Relaxed structures: I41/a CaMoO4(001) on Ia-3 In2O3(100)

4 cells of CaMoO4(001) on 1 of In2O3(100), with [010] along [001]; the film is strained by −2.6% and −2.6% in the plane and +2.0% along its normal. The learned potential PET-MAD placed the film on the substrate, for up to three pairs of terminations. DFT then relaxed up to 6 Å on each side of the interface, with the rest of the substrate held and the rest of the film rigid, and the same atoms of each slab alone.

The interface (28 Ca, 64 In, 28 Mo and 208 O atoms), relaxed in r2SCAN+rVV10:
328
Lattice="10.1503 0 0 0 10.1503 0 0 0 56" pbc="T T F"
O 6.409 3.886 6.91
O 8.836 6.259 6.91
In 5.575 2.577 8.118
In 7.619 5.078 8.142
In 9.663 7.572 8.119
In 2.544 0 8.671
O 3.721 1.761 8.812
O 1.368 8.387 8.81
O 6.267 6.527 9.15
O 6.556 1.081 9.177
O 8.963 3.626 9.153
O 8.681 9.07 9.173
O 1.162 1.143 9.657
O 3.92 9.009 9.663
O 6.185 3.774 9.76
O 9.039 6.376 9.757
In 7.704 2.471 10.422
In 7.526 7.684 10.42
In 5.189 0.315 10.524
In 10.041 9.839 10.524
In 2.545 2.448 10.574
In 9.93 4.764 10.605
In 5.3 5.39 10.602
In 2.536 7.704 10.575
O 3.901 3.886 11.438
O 1.177 6.267 11.439
O 9.044 1.218 11.524
O 6.186 8.935 11.524
O 3.561 1.08 11.829
O 1.169 3.529 11.777
O 3.909 6.622 11.777
O 1.516 9.072 11.829
O 6.309 1.545 11.981
O 8.54 3.906 11.956
O 6.691 6.246 11.955
O 8.921 8.608 11.981
In 7.613 0.001 12.74
In 2.538 5.075 12.686
In 4.769 2.532 13.043
In 0.306 7.62 13.044
In 9.796 2.534 13.06
In 5.43 7.617 13.059
In 2.538 0 13.403
In 7.613 5.076 13.433
O 1.201 1.568 14.161
O 6.276 3.507 14.161
O 8.949 6.643 14.161
O 3.874 8.582 14.161
O 8.582 1.111 14.252
O 3.507 3.964 14.252
O 1.568 6.186 14.252
O 6.643 9.04 14.252
O 3.964 1.201 14.619
O 9.04 3.874 14.619
O 6.186 6.276 14.619
O 1.111 8.949 14.619
In 0 0.34 15.588
In 2.538 2.538 15.588
In 7.613 2.538 15.588
In 5.075 4.735 15.588
In 0 5.415 15.588
In 2.538 7.613 15.588
In 7.613 7.613 15.588
In 5.075 9.81 15.588
O 6.186 1.201 16.558
O 1.111 3.874 16.558
O 3.964 6.276 16.558
O 9.04 8.949 16.558
O 1.568 1.111 16.925
O 6.643 3.964 16.925
O 8.582 6.186 16.925
O 3.507 9.04 16.925
O 8.949 1.568 17.015
O 3.874 3.507 17.015
O 1.201 6.643 17.015
O 6.276 8.582 17.015
In 7.613 0 17.785
In 2.538 5.075 17.785
In 0.34 2.538 18.126
In 5.415 2.538 18.126
In 4.735 7.613 18.126
In 9.81 7.613 18.126
In 2.538 0 18.466
In 7.613 5.075 18.466
O 3.874 1.568 19.237
O 8.949 3.507 19.237
O 6.276 6.643 19.237
O 1.201 8.582 19.237
O 6.643 1.111 19.327
O 1.568 3.964 19.327
O 3.507 6.186 19.327
O 8.582 9.04 19.327
O 1.111 1.201 19.694
O 6.186 3.874 19.694
O 9.04 6.276 19.694
O 3.964 8.949 19.694
In 5.075 0.34 20.663
In 2.538 2.538 20.663
In 7.613 2.538 20.663
In 0 4.735 20.663
In 5.075 5.415 20.663
In 2.538 7.613 20.663
In 7.613 7.613 20.663
In 0 9.81 20.663
O 9.04 1.201 21.633
O 3.964 3.874 21.633
O 1.111 6.276 21.633
O 6.186 8.949 21.633
O 3.507 1.111 22
O 8.582 3.964 22
O 6.643 6.186 22
O 1.568 9.04 22
O 6.276 1.568 22.09
O 1.201 3.507 22.09
O 3.874 6.643 22.09
O 8.949 8.582 22.09
In 2.537 5.075 22.815
In 7.612 0 22.852
In 4.713 2.515 23.198
In 9.834 2.536 23.215
In 0.36 7.635 23.198
In 5.39 7.615 23.215
In 2.537 0 23.529
In 7.612 5.075 23.581
O 1.227 1.563 24.279
O 3.455 3.906 24.299
O 1.618 6.244 24.298
O 3.846 8.587 24.279
O 8.639 1.096 24.382
O 6.584 9.055 24.381
O 6.252 3.495 24.458
O 8.97 6.656 24.458
O 3.967 1.192 24.739
O 1.104 8.959 24.738
O 8.969 3.891 24.832
O 6.253 6.259 24.833
In 4.891 4.733 25.619
In 0.18 5.418 25.617
In 7.579 2.364 25.689
In 7.642 7.787 25.69
In 0.083 0.334 25.765
In 2.594 2.453 25.822
In 2.477 7.697 25.821
In 4.988 9.816 25.765
O 6.291 1.018 26.613
O 1.117 3.856 26.559
O 3.954 6.295 26.561
O 8.928 9.134 26.614
O 1.427 1.192 27.09
O 3.904 3.577 27.054
O 1.164 6.575 27.052
O 3.64 8.96 27.089
O 8.704 1.822 27.42
O 6.512 8.332 27.418
In 7.609 0.001 27.904
In 2.533 5.076 27.863
In 0.299 2.67 28.128
In 4.766 7.484 28.129
O 1.483 3.932 29.319
O 3.577 6.225 29.32
O 6.346 0.902 29.683
O 9.103 3.858 29.676
O 6.106 6.298 29.677
O 8.862 9.253 29.684
O 0.579 1.281 29.859
O 4.403 3.715 29.934
O 0.653 6.442 29.933
O 4.479 8.875 29.859
Mo 0.049 4.977 30.656
Mo 5.007 5.18 30.656
Mo 9.955 0.015 30.794
Ca 2.499 2.645 30.85
Ca 2.557 7.512 30.848
Mo 5.253 10.142 30.792
Ca 7.527 2.688 30.866
Ca 7.68 7.469 30.868
O 3.894 0.868 31.516
O 1.163 9.289 31.518
O 6.31 4.43 31.667
O 8.897 5.727 31.666
O 8.817 0.871 31.838
O 6.389 9.286 31.839
O 1.146 4.27 31.892
O 3.909 5.888 31.892
O 6.242 1.735 32.615
O 8.966 8.424 32.614
O 1.21 1.681 32.694
O 3.846 8.477 32.694
O 3.755 3.289 32.773
O 8.831 3.287 32.762
O 1.301 6.87 32.773
O 6.376 6.871 32.762
Ca 2.527 0.003 33.632
Ca 7.603 5.078 33.625
Ca 7.603 0.004 33.706
Mo 5.048 2.531 33.682
Mo 10.137 2.529 33.679
Ca 2.527 5.079 33.686
Mo 0.008 7.626 33.682
Mo 5.069 7.628 33.679
O 4.274 1.243 34.623
O 5.87 3.784 34.625
O 9.338 6.371 34.622
O 0.784 8.911 34.627
O 9.351 1.286 34.67
O 0.789 3.765 34.664
O 4.269 6.389 34.661
O 5.857 8.868 34.672
O 1.715 1.31 35.573
O 6.79 1.31 35.573
O 3.342 3.77 35.568
O 8.418 3.77 35.568
O 1.715 6.385 35.573
O 6.79 6.385 35.573
O 3.342 8.845 35.568
O 8.418 8.845 35.568
Ca 5.065 0.004 36.553
Ca 10.14 0.004 36.553
Mo 2.528 2.542 36.555
Mo 7.603 2.542 36.555
Ca 5.065 5.079 36.553
Ca 10.14 5.079 36.553
Mo 2.528 7.617 36.555
Mo 7.603 7.617 36.555
O 3.764 1.731 37.533
O 8.839 1.731 37.533
O 1.3 3.361 37.539
O 6.376 3.361 37.539
O 3.764 6.806 37.533
O 8.839 6.806 37.533
O 1.3 8.436 37.539
O 6.376 8.436 37.539
O 1.302 0.824 38.452
O 6.377 0.824 38.452
O 3.762 4.269 38.455
O 8.837 4.269 38.455
O 1.302 5.899 38.452
O 6.377 5.899 38.452
O 3.762 9.344 38.455
O 8.837 9.344 38.455
Mo 2.528 0.004 39.436
Mo 7.603 0.004 39.436
Ca 5.066 2.542 39.437
Ca 10.141 2.542 39.437
Mo 2.528 5.079 39.436
Mo 7.603 5.079 39.436
Ca 5.066 7.618 39.437
Ca 10.141 7.618 39.437
O 3.343 1.232 40.422
O 8.418 1.232 40.422
O 1.715 3.847 40.419
O 6.79 3.847 40.419
O 3.343 6.307 40.422
O 8.418 6.307 40.422
O 1.715 8.922 40.419
O 6.79 8.922 40.419
O 0.805 1.232 41.334
O 5.88 1.232 41.334
O 4.253 3.847 41.339
O 9.328 3.847 41.339
O 0.805 6.307 41.334
O 5.88 6.307 41.334
O 4.253 8.922 41.339
O 9.328 8.922 41.339
Mo 5.066 0.005 42.321
Mo 10.141 0.005 42.321
Ca 2.527 2.541 42.32
Ca 7.603 2.541 42.32
Mo 5.066 5.08 42.321
Mo 10.141 5.08 42.321
Ca 2.527 7.616 42.32
Ca 7.603 7.616 42.32
O 3.838 0.824 43.306
O 8.913 0.824 43.306
O 1.226 4.268 43.3
O 6.302 4.268 43.3
O 3.838 5.899 43.306
O 8.913 5.899 43.306
O 1.226 9.343 43.3
O 6.302 9.343 43.3
O 1.239 1.74 44.242
O 6.314 1.74 44.242
O 3.823 3.35 44.241
O 8.898 3.35 44.241
O 1.239 6.816 44.242
O 6.314 6.816 44.242
O 3.823 8.426 44.241
O 8.898 8.426 44.241
Ca 2.527 0.005 45.229
Ca 7.602 0.005 45.229
Mo 5.065 2.541 45.208
Mo 10.14 2.541 45.208
Ca 2.527 5.08 45.229
Ca 7.602 5.08 45.229
Mo 5.065 7.616 45.208
Mo 10.14 7.616 45.208
O 4.24 1.305 46.176
O 9.315 1.305 46.176
O 0.813 3.78 46.176
O 5.888 3.78 46.176
O 4.24 6.38 46.176
O 9.315 6.38 46.176
O 0.813 8.855 46.176
O 5.888 8.855 46.176
O 1.668 1.273 47.155
O 6.744 1.273 47.155
O 3.385 3.812 47.158
O 8.46 3.812 47.158
O 1.668 6.348 47.155
O 6.744 6.348 47.155
O 3.385 8.888 47.158
O 8.46 8.888 47.158
Ca 5.062 0.007 48.035
Ca 10.138 0.007 48.035
Ca 5.062 5.082 48.035
Ca 10.138 5.082 48.035
Mo 2.524 2.544 48.085
Mo 7.599 2.544 48.085
Mo 2.524 7.619 48.085
Mo 7.599 7.619 48.085
O 3.691 1.68 49.066
O 8.766 1.68 49.066
O 1.351 3.404 49.063
O 6.427 3.404 49.063
O 3.691 6.756 49.066
O 8.766 6.756 49.066
O 1.351 8.479 49.063
O 6.427 8.479 49.063

The strained slab of I41/a CaMoO4(001) alone (28 Ca, 28 Mo and 112 O atoms), relaxed in r2SCAN+rVV10:
168
Lattice="10.1503 0 0 0 10.1503 0 0 0 33.6" pbc="T T F"
O 0.842 1.166 7.196
O 5.919 1.167 7.196
O 4.208 3.92 7.196
O 9.285 3.921 7.196
O 0.845 6.242 7.196
O 5.917 6.241 7.196
O 4.21 8.996 7.195
O 9.283 8.995 7.196
Mo 5.065 0.006 8.188
Mo 10.139 0.004 8.188
Ca 2.527 2.542 8.21
Ca 7.604 2.542 8.21
Mo 5.064 5.08 8.188
Mo 10.141 5.081 8.188
Ca 2.529 7.618 8.21
Ca 7.602 7.617 8.21
O 3.793 0.871 9.113
O 8.868 0.871 9.113
O 1.264 4.215 9.111
O 6.339 4.215 9.11
O 3.793 5.946 9.114
O 8.868 5.946 9.112
O 1.263 9.29 9.11
O 6.339 9.29 9.11
O 1.227 1.713 10.063
O 6.302 1.713 10.063
O 3.831 3.373 10.062
O 8.906 3.373 10.063
O 1.227 6.788 10.063
O 6.302 6.788 10.063
O 3.831 8.448 10.063
O 8.906 8.448 10.062
Ca 2.528 0.004 11.02
Ca 7.603 0.004 11.02
Mo 5.066 2.542 11.029
Mo 10.141 2.542 11.03
Ca 2.528 5.079 11.02
Ca 7.603 5.079 11.02
Mo 5.066 7.617 11.03
Mo 10.141 7.617 11.029
O 4.263 1.298 12.001
O 9.338 1.298 12.002
O 0.796 3.782 12.004
O 5.871 3.782 12.004
O 4.263 6.374 12.002
O 9.338 6.373 12.001
O 0.796 8.857 12.004
O 5.871 8.857 12.004
O 1.716 1.31 12.937
O 6.791 1.31 12.937
O 3.344 3.77 12.932
O 8.419 3.77 12.932
O 1.716 6.385 12.937
O 6.791 6.385 12.937
O 3.344 8.845 12.932
O 8.419 8.845 12.932
Ca 5.066 0.004 13.917
Ca 10.141 0.004 13.917
Mo 2.53 2.542 13.919
Mo 7.605 2.542 13.919
Ca 5.066 5.079 13.917
Ca 10.141 5.079 13.917
Mo 2.53 7.618 13.919
Mo 7.605 7.618 13.919
O 3.765 1.731 14.897
O 8.84 1.731 14.897
O 1.302 3.361 14.903
O 6.377 3.361 14.903
O 3.765 6.806 14.897
O 8.84 6.806 14.897
O 1.302 8.437 14.903
O 6.377 8.437 14.903
O 1.303 0.824 15.815
O 6.378 0.824 15.815
O 3.764 4.269 15.819
O 8.839 4.269 15.819
O 1.303 5.899 15.815
O 6.378 5.899 15.815
O 3.764 9.344 15.819
O 8.839 9.344 15.819
Mo 2.529 0.004 16.8
Mo 7.604 0.004 16.8
Ca 5.067 2.543 16.801
Ca 10.143 2.543 16.801
Mo 2.529 5.079 16.8
Mo 7.604 5.079 16.8
Ca 5.067 7.618 16.801
Ca 10.143 7.618 16.801
O 3.344 1.232 17.786
O 8.42 1.232 17.786
O 1.716 3.847 17.782
O 6.791 3.847 17.782
O 3.344 6.307 17.786
O 8.42 6.307 17.786
O 1.716 8.922 17.782
O 6.791 8.922 17.782
O 0.806 1.232 18.698
O 5.881 1.232 18.698
O 4.254 3.847 18.703
O 9.329 3.847 18.703
O 0.806 6.307 18.698
O 5.881 6.307 18.698
O 4.254 8.922 18.703
O 9.329 8.922 18.703
Mo 5.067 0.005 19.685
Mo 10.142 0.005 19.685
Ca 2.529 2.541 19.683
Ca 7.604 2.541 19.683
Mo 5.067 5.08 19.685
Mo 10.142 5.08 19.685
Ca 2.529 7.616 19.683
Ca 7.604 7.616 19.683
O 3.839 0.824 20.669
O 8.914 0.824 20.669
O 1.228 4.268 20.663
O 6.303 4.268 20.663
O 3.839 5.899 20.669
O 8.914 5.899 20.669
O 1.228 9.344 20.663
O 6.303 9.344 20.663
O 1.24 1.74 21.606
O 6.315 1.74 21.606
O 3.824 3.351 21.604
O 8.899 3.351 21.604
O 1.24 6.816 21.606
O 6.315 6.816 21.606
O 3.824 8.426 21.604
O 8.899 8.426 21.604
Ca 2.528 0.005 22.592
Ca 7.604 0.005 22.592
Mo 5.066 2.542 22.572
Mo 10.142 2.542 22.572
Ca 2.528 5.08 22.592
Ca 7.604 5.08 22.592
Mo 5.066 7.617 22.572
Mo 10.142 7.617 22.572
O 4.241 1.305 23.54
O 9.316 1.305 23.54
O 0.814 3.78 23.539
O 5.889 3.78 23.539
O 4.241 6.38 23.54
O 9.316 6.38 23.54
O 0.814 8.855 23.539
O 5.889 8.855 23.539
O 1.67 1.274 24.518
O 6.745 1.274 24.518
O 3.386 3.813 24.521
O 8.461 3.813 24.521
O 1.67 6.349 24.518
O 6.745 6.349 24.518
O 3.386 8.888 24.521
O 8.461 8.888 24.521
Ca 5.064 0.007 25.398
Ca 10.139 0.007 25.398
Mo 2.525 2.544 25.449
Mo 7.6 2.544 25.449
Ca 5.064 5.082 25.398
Ca 10.139 5.082 25.398
Mo 2.525 7.619 25.449
Mo 7.6 7.619 25.449
O 3.692 1.681 26.429
O 8.767 1.681 26.429
O 1.353 3.404 26.427
O 6.428 3.404 26.427
O 3.692 6.756 26.429
O 8.767 6.756 26.429
O 1.353 8.479 26.427
O 6.428 8.479 26.427

The interface (28 Ca, 64 In, 28 Mo and 208 O atoms), relaxed in r2SCAN+rVV10:
328
Lattice="10.1503 0 0 0 10.1503 0 0 0 56" pbc="T T F"
O 9.063 6.175 6.967
In 9.81 7.582 8.175
In 8.007 5.124 8.384
In 4.911 7.549 8.493
O 1.586 8.314 8.619
In 2.464 0.05 8.707
O 6.762 7.004 8.727
O 3.758 1.6 9.072
O 9.254 3.575 9.182
O 6.848 0.972 9.266
O 3.711 6.112 9.273
O 8.887 9.05 9.263
O 6.502 4.15 9.456
O 4.014 9.008 9.573
O 1.096 1.173 9.717
O 9.12 6.37 9.846
In 7.719 2.528 10.293
In 5.231 0.528 10.407
In 2.558 7.486 10.521
In 2.567 2.405 10.638
In 5.186 5.231 10.606
In 7.685 7.775 10.57
In 10.044 4.728 10.718
In 10.078 9.917 10.691
O 3.969 3.799 11.509
O 1.167 6.225 11.528
O 6.163 8.992 11.488
O 9.011 1.278 11.581
O 6.661 6.248 11.826
O 1.588 8.976 11.773
O 3.58 1.018 11.888
O 6.303 1.668 11.949
O 1.238 3.496 11.881
O 8.538 3.937 11.952
O 3.912 6.586 11.974
O 8.939 8.676 12.106
In 7.537 0.091 12.751
In 2.576 5.068 12.76
In 4.767 2.494 13.108
In 9.784 2.545 13.107
In 0.34 7.61 13.089
In 5.429 7.638 13.057
In 7.593 5.089 13.424
In 2.547 10.12 13.414
O 1.201 1.568 14.187
O 6.276 3.507 14.187
O 8.949 6.643 14.187
O 3.874 8.582 14.187
O 8.582 1.111 14.277
O 3.507 3.964 14.277
O 1.568 6.186 14.277
O 6.643 9.04 14.277
O 3.964 1.201 14.644
O 9.04 3.874 14.644
O 6.186 6.276 14.644
O 1.111 8.949 14.644
In 0 0.34 15.614
In 2.538 2.538 15.614
In 7.613 2.538 15.614
In 5.075 4.735 15.614
In 0 5.415 15.614
In 2.538 7.613 15.614
In 7.613 7.613 15.614
In 5.075 9.81 15.614
O 6.186 1.201 16.584
O 1.111 3.874 16.584
O 3.964 6.276 16.584
O 9.04 8.949 16.584
O 1.568 1.111 16.951
O 8.949 1.568 17.041
O 3.874 3.507 17.041
O 6.643 3.964 16.951
O 8.582 6.186 16.951
O 1.201 6.643 17.041
O 6.276 8.582 17.041
O 3.507 9.04 16.951
In 7.613 0 17.811
In 2.538 5.075 17.811
In 0.34 2.538 18.151
In 5.415 2.538 18.151
In 4.735 7.613 18.151
In 9.81 7.613 18.151
In 2.538 0 18.492
In 7.613 5.075 18.492
O 3.874 1.568 19.262
O 8.949 3.507 19.262
O 6.276 6.643 19.262
O 1.201 8.582 19.262
O 6.643 1.111 19.352
O 1.568 3.964 19.352
O 3.507 6.186 19.352
O 8.582 9.04 19.352
O 1.111 1.201 19.719
O 6.186 3.874 19.719
O 9.04 6.276 19.719
O 3.964 8.949 19.719
In 5.075 0.34 20.689
In 2.538 2.538 20.689
In 7.613 2.538 20.689
In 0 4.735 20.689
In 5.075 5.415 20.689
In 2.538 7.613 20.689
In 7.613 7.613 20.689
In 0 9.81 20.689
O 9.04 1.201 21.659
O 3.964 3.874 21.659
O 1.111 6.276 21.659
O 6.186 8.949 21.659
O 3.507 1.111 22.026
O 8.582 3.964 22.026
O 6.643 6.186 22.026
O 1.568 9.04 22.026
O 6.276 1.568 22.116
O 1.201 3.507 22.116
O 3.874 6.643 22.116
O 8.949 8.582 22.116
In 7.591 0.018 22.887
In 2.556 5.068 22.885
In 4.682 2.513 23.23
In 9.817 2.551 23.206
In 0.366 7.607 23.208
In 5.39 7.639 23.228
In 7.598 5.133 23.554
In 2.634 10.054 23.56
O 1.216 1.478 24.184
O 6.196 3.613 24.221
O 1.594 6.205 24.353
O 3.871 8.493 24.37
O 6.567 9.127 24.423
O 8.563 1.199 24.481
O 3.445 3.909 24.453
O 8.909 6.697 24.468
O 1.151 8.877 24.717
O 4.004 1.157 24.8
O 8.979 3.927 24.781
O 6.195 6.336 24.829
In 0.059 0.226 25.579
In 7.455 2.633 25.59
In 0.092 5.452 25.609
In 2.448 2.358 25.735
In 4.98 4.821 25.734
In 7.543 7.783 25.736
In 2.503 7.695 25.994
In 4.972 9.687 25.958
O 0.973 3.821 26.579
O 8.977 9.09 26.566
O 6.316 1.165 26.698
O 3.806 6.133 26.821
O 1.115 1.222 27.016
O 6.561 3.974 26.988
O 3.297 9.286 27.034
O 1.022 6.578 27.092
O 3.685 3.272 27.189
O 6.421 8.569 27.36
In 2.346 5.014 27.731
In 7.731 10.101 27.857
In 5.412 2.575 27.982
In 0.196 2.631 28.206
O 8.501 1.695 28.641
O 1.576 3.922 29.316
O 5.921 1.206 29.618
O 9.231 4.077 29.697
O 9.185 9.123 29.677
O 0.954 1.235 29.844
O 4.688 3.729 29.761
O 6.165 6.195 29.761
O 4.41 8.944 29.805
O 1.02 6.436 29.882
Mo 0.021 0.027 30.719
Ca 7.785 2.555 30.692
Mo 0.235 5.08 30.668
Ca 7.782 7.566 30.744
Ca 2.694 7.694 30.715
Mo 5.172 0.003 30.755
Ca 2.624 2.677 30.829
Mo 5.313 5.075 30.765
O 3.906 5.891 31.507
O 3.883 0.849 31.641
O 9.115 5.925 31.649
O 1.3 9.3 31.588
O 6.532 9.361 31.599
O 9.011 0.888 31.742
O 6.537 4.276 31.776
O 1.273 4.267 31.891
O 6.397 1.724 32.569
O 3.996 3.422 32.627
O 6.421 6.824 32.589
O 4.01 8.479 32.595
O 9.043 8.46 32.578
O 1.373 1.736 32.663
O 8.997 3.335 32.669
O 1.473 6.906 32.676
Ca 2.658 0.042 33.578
Ca 7.767 0.055 33.586
Mo 0.139 2.588 33.614
Mo 5.229 2.584 33.59
Ca 2.655 5.114 33.597
Ca 7.806 5.122 33.577
Mo 0.153 7.666 33.562
Mo 5.224 7.658 33.596
O 4.411 1.336 34.547
O 4.409 6.407 34.542
O 9.513 6.423 34.547
O 0.918 8.931 34.542
O 9.493 1.339 34.594
O 0.939 3.821 34.614
O 6.046 3.812 34.57
O 6.034 8.907 34.552
O 1.87 1.355 35.489
O 6.945 1.355 35.489
O 3.497 3.815 35.484
O 8.572 3.815 35.484
O 1.87 6.43 35.489
O 6.945 6.43 35.489
O 3.497 8.89 35.484
O 8.572 8.89 35.484
Ca 0.144 0.049 36.469
Ca 5.219 0.049 36.469
Mo 2.683 2.588 36.471
Mo 7.758 2.588 36.471
Ca 0.144 5.124 36.469
Ca 5.219 5.124 36.469
Mo 2.683 7.663 36.471
Mo 7.758 7.663 36.471
O 3.919 1.776 37.449
O 8.994 1.776 37.449
O 3.919 6.851 37.449
O 8.994 6.851 37.449
O 1.455 3.407 37.455
O 6.53 3.407 37.455
O 1.455 8.482 37.455
O 6.53 8.482 37.455
O 1.456 0.869 38.367
O 6.531 0.869 38.367
O 3.917 4.314 38.371
O 8.992 4.314 38.371
O 1.456 5.944 38.367
O 6.531 5.944 38.367
O 3.917 9.389 38.371
O 8.992 9.389 38.371
Mo 2.682 0.049 39.352
Mo 7.757 0.049 39.352
Ca 0.145 2.588 39.353
Ca 5.221 2.588 39.353
Mo 2.682 5.125 39.352
Mo 7.757 5.125 39.352
Ca 0.145 7.663 39.353
Ca 5.221 7.663 39.353
O 3.498 1.277 40.338
O 8.573 1.277 40.338
O 1.869 3.892 40.335
O 6.944 3.892 40.335
O 3.498 6.352 40.338
O 8.573 6.352 40.338
O 1.869 8.967 40.335
O 6.944 8.967 40.335
O 0.959 1.277 41.25
O 6.034 1.277 41.25
O 4.407 3.893 41.255
O 9.482 3.893 41.255
O 0.959 6.353 41.25
O 6.034 6.353 41.25
O 4.407 8.968 41.255
O 9.482 8.968 41.255
Mo 0.145 0.05 42.237
Mo 5.22 0.05 42.237
Ca 2.682 2.587 42.235
Ca 7.757 2.587 42.235
Mo 0.145 5.125 42.237
Mo 5.22 5.125 42.237
Ca 2.682 7.662 42.235
Ca 7.757 7.662 42.235
O 3.992 0.869 43.221
O 9.068 0.869 43.221
O 1.381 4.314 43.216
O 6.456 4.314 43.216
O 3.992 5.944 43.221
O 9.068 5.944 43.221
O 1.381 9.389 43.216
O 6.456 9.389 43.216
O 1.393 1.786 44.158
O 6.468 1.786 44.158
O 3.977 3.396 44.157
O 9.052 3.396 44.157
O 1.393 6.861 44.158
O 6.468 6.861 44.158
O 3.977 8.471 44.157
O 9.052 8.471 44.157
Ca 2.682 0.051 45.145
Ca 7.757 0.051 45.145
Mo 0.144 2.587 45.124
Mo 5.22 2.587 45.124
Ca 2.682 5.126 45.145
Ca 7.757 5.126 45.145
Mo 0.144 7.662 45.124
Mo 5.22 7.662 45.124
O 4.394 1.35 46.092
O 9.469 1.35 46.092
O 0.967 3.825 46.092
O 6.042 3.825 46.092
O 4.394 6.425 46.092
O 9.469 6.425 46.092
O 0.967 8.9 46.092
O 6.042 8.9 46.092
O 1.823 1.319 47.07
O 6.898 1.319 47.07
O 3.539 3.858 47.073
O 8.614 3.858 47.073
O 1.823 6.394 47.07
O 6.898 6.394 47.07
O 3.539 8.933 47.073
O 8.614 8.933 47.073
Ca 0.142 0.052 47.951
Ca 5.217 0.052 47.951
Mo 2.678 2.589 48.001
Mo 7.753 2.589 48.001
Ca 0.142 5.127 47.951
Ca 5.217 5.127 47.951
Mo 2.678 7.664 48.001
Mo 7.753 7.664 48.001
O 3.845 1.726 48.981
O 8.92 1.726 48.981
O 1.506 3.449 48.979
O 6.581 3.449 48.979
O 3.845 6.801 48.981
O 8.92 6.801 48.981
O 1.506 8.525 48.979
O 6.581 8.525 48.979
